Relaxed structures from a DFT study of the reaction SnH4(g) → SnH3* + H* (dissociative adsorption; SnH3 goes to the Ge atom and H to the Si atom) at the two atoms of one dimer (bare Si and bare Ge) on otherwise H-covered Si(001)-2×1

They can include metastable forms and reference structures, such as a clean host or a free molecule. Learned potentials proposed many of the starting structures, and made any amorphous part.

A slab (GeH50Si111Sn), relaxed in r2SCAN+rVV10 with the first 64 atoms held:
163
Lattice="15.3748 0 0 0 15.3748 0 0 0 25" pbc="T T F"
H 1.922 0.789 6
H 5.766 0.789 6
H 9.609 0.789 6
H 13.453 0.789 6
H 1.922 3.055 6
H 5.766 3.055 6
H 9.609 3.055 6
H 13.453 3.055 6
H 1.922 4.633 6
H 5.766 4.633 6
H 9.609 4.633 6
H 13.453 4.633 6
H 1.922 6.899 6
H 5.766 6.899 6
H 9.609 6.899 6
H 13.453 6.899 6
H 1.922 8.476 6
H 5.766 8.476 6
H 9.609 8.476 6
H 13.453 8.476 6
H 1.922 10.742 6
H 5.766 10.742 6
H 9.609 10.742 6
H 13.453 10.742 6
H 1.922 12.32 6
H 5.766 12.32 6
H 9.609 12.32 6
H 13.453 12.32 6
H 1.922 14.586 6
H 5.766 14.586 6
H 9.609 14.586 6
H 13.453 14.586 6
Si 1.922 1.922 6.968
Si 5.766 1.922 6.968
Si 9.609 1.922 6.968
Si 13.453 1.922 6.968
Si 1.922 5.766 6.968
Si 5.766 5.766 6.968
Si 9.609 5.766 6.968
Si 13.453 5.766 6.968
Si 1.922 9.609 6.968
Si 5.766 9.609 6.968
Si 9.609 9.609 6.968
Si 13.453 9.609 6.968
Si 1.922 13.453 6.968
Si 5.766 13.453 6.968
Si 9.609 13.453 6.968
Si 13.453 13.453 6.968
Si 0 1.922 8.327
Si 3.844 1.922 8.327
Si 7.687 1.922 8.327
Si 11.531 1.922 8.327
Si 0 5.766 8.327
Si 3.844 5.766 8.327
Si 7.687 5.766 8.327
Si 11.531 5.766 8.327
Si 0 9.609 8.327
Si 3.844 9.609 8.327
Si 7.687 9.609 8.327
Si 11.531 9.609 8.327
Si 0 13.453 8.327
Si 3.844 13.453 8.327
Si 7.687 13.453 8.327
Si 11.531 13.453 8.327
Si 3.879 0 9.686
Si 7.656 0 9.685
Si 11.563 0 9.684
Si 15.343 0 9.683
Si 3.877 3.844 9.685
Si 7.654 3.844 9.685
Si 11.562 3.842 9.682
Si 15.338 3.844 9.684
Si 3.875 7.687 9.684
Si 7.66 7.687 9.684
Si 11.568 7.687 9.682
Si 15.338 7.687 9.684
Si 3.877 11.53 9.685
Si 7.655 11.531 9.685
Si 11.563 11.533 9.681
Si 15.338 11.531 9.684
Si 1.923 0 10.959
Si 9.609 0 10.96
Si 1.92 3.843 10.957
Si 9.609 3.843 10.958
Si 1.92 7.687 10.956
Si 9.615 7.687 10.956
Si 1.921 11.532 10.957
Si 9.61 11.533 10.956
Si 5.768 0 11.13
Si 13.454 0 11.123
Si 5.766 3.845 11.13
Si 13.448 3.845 11.124
Si 5.768 7.687 11.121
Si 13.453 7.687 11.128
Si 5.766 11.53 11.13
Si 13.449 11.529 11.124
Si 1.922 1.922 12.275
Si 9.613 1.923 12.275
Si 1.914 5.766 12.273
Si 9.649 5.767 12.273
Si 1.914 9.609 12.272
Si 9.652 9.609 12.27
Si 1.922 13.452 12.275
Si 9.613 13.452 12.274
Si 5.77 1.924 12.534
Si 13.45 1.921 12.521
Si 5.765 5.774 12.53
Si 13.423 5.762 12.526
Si 5.766 9.601 12.53
Si 13.424 9.612 12.526
Si 5.77 13.451 12.534
Si 13.45 13.453 12.521
Si 0.085 5.757 13.749
Si 0.086 9.617 13.749
Si 7.818 9.622 13.745
Si 0.105 1.921 13.764
Si 3.734 1.922 13.77
Si 7.803 1.925 13.774
Si 11.425 1.925 13.767
Si 3.726 5.765 13.773
Si 7.814 5.752 13.75
Si 11.42 5.837 13.805
Si 11.42 9.538 13.803
Si 3.727 9.609 13.772
Si 7.803 13.449 13.774
Si 11.426 13.45 13.767
Si 0.106 13.453 13.764
Si 3.735 13.453 13.77
Si 8.683 7.688 14.775
Si 0.714 0 14.985
Si 3.122 0 14.989
Si 8.415 -0.001 14.991
Si 10.824 0 14.984
Si 0.706 3.847 14.982
Si 3.115 3.842 14.989
Si 8.442 3.847 14.986
Si 10.851 3.867 14.968
Si 0.656 7.687 14.963
Si 3.051 7.687 14.962
Si 0.707 11.528 14.982
Si 3.115 11.532 14.989
Si 8.442 11.526 14.984
Si 10.851 11.508 14.967
Ge 11.085 7.688 15.398
H 5.734 9.123 16.121
H 5.762 6.207 16.294
H 0.179 -0.001 16.38
H 3.657 0 16.384
H 7.88 -0.001 16.385
H 11.356 0 16.379
H 0.173 3.848 16.377
H 11.361 3.843 16.373
H 3.65 3.85 16.384
H 7.892 3.873 16.377
H 0.145 7.687 16.365
H 3.523 7.687 16.39
H 8.112 7.696 16.362
H 0.174 11.525 16.377
H 3.651 11.525 16.385
H 7.89 11.495 16.374
H 11.36 11.532 16.372
Sn 6.323 7.708 16.846
H 6.495 7.811 18.54

A slab (GeH50Si111Sn), relaxed in r2SCAN+rVV10 with the first 64 atoms held:
163
Lattice="15.3748 0 0 0 15.3748 0 0 0 25" pbc="T T F"
H 1.922 0.789 6
H 5.766 0.789 6
H 9.609 0.789 6
H 13.453 0.789 6
H 1.922 3.055 6
H 5.766 3.055 6
H 9.609 3.055 6
H 13.453 3.055 6
H 1.922 4.633 6
H 5.766 4.633 6
H 9.609 4.633 6
H 13.453 4.633 6
H 1.922 6.899 6
H 5.766 6.899 6
H 9.609 6.899 6
H 13.453 6.899 6
H 1.922 8.476 6
H 5.766 8.476 6
H 9.609 8.476 6
H 13.453 8.476 6
H 1.922 10.742 6
H 5.766 10.742 6
H 9.609 10.742 6
H 13.453 10.742 6
H 1.922 12.32 6
H 5.766 12.32 6
H 9.609 12.32 6
H 13.453 12.32 6
H 1.922 14.586 6
H 5.766 14.586 6
H 9.609 14.586 6
H 13.453 14.586 6
Si 1.922 1.922 6.968
Si 5.766 1.922 6.968
Si 9.609 1.922 6.968
Si 13.453 1.922 6.968
Si 1.922 5.766 6.968
Si 5.766 5.766 6.968
Si 9.609 5.766 6.968
Si 13.453 5.766 6.968
Si 1.922 9.609 6.968
Si 5.766 9.609 6.968
Si 9.609 9.609 6.968
Si 13.453 9.609 6.968
Si 1.922 13.453 6.968
Si 5.766 13.453 6.968
Si 9.609 13.453 6.968
Si 13.453 13.453 6.968
Si 0 1.922 8.327
Si 3.844 1.922 8.327
Si 7.687 1.922 8.327
Si 11.531 1.922 8.327
Si 0 5.766 8.327
Si 3.844 5.766 8.327
Si 7.687 5.766 8.327
Si 11.531 5.766 8.327
Si 0 9.609 8.327
Si 3.844 9.609 8.327
Si 7.687 9.609 8.327
Si 11.531 9.609 8.327
Si 0 13.453 8.327
Si 3.844 13.453 8.327
Si 7.687 13.453 8.327
Si 11.531 13.453 8.327
Si 3.878 0 9.685
Si 7.656 0 9.684
Si 11.565 0 9.684
Si 15.343 0 9.683
Si 3.873 3.843 9.683
Si 7.655 3.843 9.682
Si 11.566 3.843 9.684
Si 15.337 3.845 9.686
Si 3.874 7.687 9.683
Si 7.661 7.687 9.684
Si 11.569 7.687 9.685
Si 15.338 7.687 9.685
Si 3.873 11.532 9.683
Si 7.655 11.532 9.683
Si 11.566 11.531 9.684
Si 15.338 11.531 9.685
Si 1.922 0 10.958
Si 9.611 0 10.959
Si 1.919 3.844 10.958
Si 9.61 3.842 10.955
Si 1.92 7.688 10.957
Si 9.615 7.687 10.959
Si 1.919 11.531 10.958
Si 9.609 11.533 10.956
Si 5.768 0 11.127
Si 13.455 0.001 11.124
Si 5.764 3.839 11.12
Si 13.45 3.852 11.133
Si 5.767 7.687 11.118
Si 13.454 7.687 11.134
Si 5.764 11.536 11.12
Si 13.451 11.524 11.133
Si 1.922 1.922 12.273
Si 9.615 1.922 12.273
Si 1.917 5.766 12.274
Si 9.649 5.763 12.274
Si 1.918 9.609 12.274
Si 9.65 9.61 12.274
Si 1.922 13.453 12.274
Si 9.614 13.452 12.274
Si 5.767 1.923 12.529
Si 13.453 1.923 12.524
Si 5.757 5.765 12.515
Si 13.431 5.77 12.543
Si 5.757 9.61 12.515
Si 13.433 9.606 12.542
Si 5.768 13.452 12.53
Si 13.453 13.453 12.524
Si 7.797 5.731 13.734
Si 7.798 9.646 13.734
Si 0.109 1.923 13.766
Si 3.735 1.922 13.767
Si 7.801 1.921 13.766
Si 11.426 1.925 13.768
Si 0.102 5.768 13.766
Si 3.733 5.765 13.765
Si 11.415 5.835 13.811
Si 11.417 9.543 13.809
Si 0.103 9.607 13.766
Si 3.733 9.611 13.766
Si 0.109 13.453 13.766
Si 3.735 13.453 13.767
Si 7.802 13.452 13.77
Si 11.427 13.452 13.767
Si 8.626 7.687 14.73
Si 0.718 0 14.985
Si 3.126 0 14.986
Si 8.413 0 14.988
Si 10.822 0.001 14.984
Si 0.715 3.847 14.984
Si 3.124 3.843 14.985
Si 8.437 3.84 14.982
Si 10.845 3.865 14.972
Si 0.718 7.688 14.988
Si 3.128 7.688 14.984
Si 0.715 11.529 14.984
Si 3.123 11.532 14.985
Si 8.44 11.534 14.985
Si 10.848 11.513 14.97
Ge 11.02 7.692 15.376
H 7.649 7.723 16.13
H 0.185 0 16.38
H 3.662 0.001 16.38
H 7.876 0.002 16.382
H 11.352 0.001 16.38
H 0.185 3.843 16.381
H 3.662 3.847 16.379
H 11.35 3.84 16.379
H 7.877 3.861 16.369
H 0.192 7.687 16.385
H 3.677 7.688 16.375
H 0.185 11.532 16.38
H 3.66 11.531 16.379
H 7.885 11.505 16.374
H 11.356 11.537 16.376
Sn 8.278 7.501 17.837
H 9.148 6.05 17.881
H 9.113 8.922 18.227
H 6.75 7.387 18.6
